Relaxed structures: Pm-3m ScAl3(111) on P-3m1 NiTe2(0001)

4 cells of ScAl3(111) on 9 of NiTe2(0001), with [1-10] along [11-20]; the film is strained by +0.1% and +0.1% in the plane and +0.2% along its normal. The learned potential PET-MAD placed the film on the substrate, for up to three pairs of terminations. DFT then relaxed up to 6 Å on each side of the interface, with the rest of the substrate held and the rest of the film rigid, and the same atoms of each slab alone.

The strained slab of Pm-3m ScAl3(111) alone (60 Al and 20 Sc atoms), relaxed in r2SCAN+rVV10:
80
Lattice="11.5471 0 0 -5.7736 10.0001 0 0 0 23.04" pbc="T T F"
Al 0.987 0.037 6.685
Al 6.76 0.037 6.685
Al -0.445 2.494 6.674
Al 2.398 2.482 6.686
Al 5.328 2.494 6.674
Al 8.171 2.482 6.686
Al -1.9 5.038 6.686
Al 3.873 5.038 6.686
Al -3.332 7.494 6.674
Al -0.489 7.482 6.686
Al 2.442 7.494 6.674
Al 5.285 7.482 6.686
Sc 3.863 0.006 6.848
Sc 9.637 0.006 6.848
Sc 0.977 5.007 6.848
Sc 6.75 5.007 6.848
Al -0.444 0.848 9.133
Al 5.33 0.848 9.132
Al 2.398 0.852 9.133
Al 8.172 0.852 9.133
Al 0.981 3.316 9.133
Al 6.754 3.316 9.133
Al -3.331 5.848 9.133
Al 2.443 5.848 9.133
Al -0.488 5.852 9.133
Al 5.285 5.852 9.133
Al -1.906 8.316 9.133
Al 3.868 8.316 9.133
Sc -1.905 3.337 9.18
Sc 3.868 3.337 9.18
Sc -4.792 8.337 9.18
Sc 0.982 8.337 9.18
Sc 0.974 1.674 11.52
Al 3.862 1.677 11.521
Sc 6.748 1.674 11.52
Al 9.636 1.677 11.521
Al -0.473 4.173 11.523
Al 2.416 4.174 11.517
Al 5.301 4.173 11.523
Al 8.19 4.174 11.517
Sc -1.912 6.674 11.52
Al 0.975 6.677 11.521
Sc 3.861 6.674 11.52
Al 6.749 6.677 11.521
Al -3.36 9.173 11.523
Al -0.471 9.174 11.517
Al 2.414 9.173 11.523
Al 5.303 9.174 11.517
Sc 3.858 0.009 13.836
Sc 9.631 0.009 13.836
Sc 0.971 5.009 13.836
Sc 6.744 5.009 13.836
Al 0.97 0.022 13.9
Al 6.744 0.022 13.9
Al -0.461 2.502 13.899
Al 2.405 2.503 13.899
Al 5.312 2.502 13.899
Al 8.179 2.503 13.899
Al -1.917 5.022 13.9
Al 3.857 5.022 13.9
Al -3.348 7.503 13.899
Al -0.482 7.504 13.899
Al 2.426 7.503 13.899
Al 5.292 7.504 13.899
Sc -1.918 3.345 16.214
Sc 3.856 3.345 16.214
Sc -4.805 8.345 16.214
Sc 0.969 8.345 16.214
Al -0.454 0.856 16.3
Al 2.396 0.854 16.297
Al 5.319 0.856 16.3
Al 8.17 0.854 16.297
Al 0.972 3.318 16.298
Al 6.746 3.318 16.298
Al -3.341 5.856 16.3
Al -0.491 5.855 16.297
Al 2.432 5.856 16.3
Al 5.283 5.855 16.297
Al -1.915 8.318 16.298
Al 3.859 8.318 16.298
